Relaxed crystal structures

KNa2BO3 (Pmmn), relaxed in r2SCAN:
{"group": "Pmmn", "origin": 2, "cell": {"a": 8.531, "b": 4.062, "c": 5.38}, "sites": [["K", "2b", 0.25, 0.75, 0.6282], ["Na", "4f", 0.4909, 0.25, 0.7581], ["B", "2a", 0.25, 0.25, 0.1988], ["O", "2a", 0.25, 0.25, 0.9427], ["O", "4f", 0.3917, 0.25, 0.3293]]}

Na2LiBO3 (P21/m), relaxed in r2SCAN:
{"group": "P2_1/m", "cell": {"a": 7.161, "b": 3.725, "c": 7.682, "beta": 111.57}, "sites": [["Li", "2e", 0.9061, 0.25, 0.3959], ["Na", "2e", 0.46, 0.25, 0.6369], ["Na", "2e", 0.1568, 0.25, -0.0014], ["B", "2e", 0.8447, 0.25, 0.6703], ["O", "2e", 0.6969, 0.25, 0.4942], ["O", "2e", 0.0452, 0.25, 0.68], ["O", "2e", 0.8007, 0.25, 0.8306]]}

CsK2BO3 (Pmmn), relaxed in r2SCAN:
{"group": "Pmmn", "origin": 2, "cell": {"a": 6.129, "b": 6.761, "c": 6.176}, "sites": [["Cs", "2b", 0.25, 0.75, 0.091], ["K", "4e", 0.25, 0.4803, 0.6274], ["B", "2a", 0.25, 0.25, 0.1953], ["O", "2a", 0.25, 0.25, 0.9712], ["O", "4f", 0.4459, 0.25, 0.3115]]}
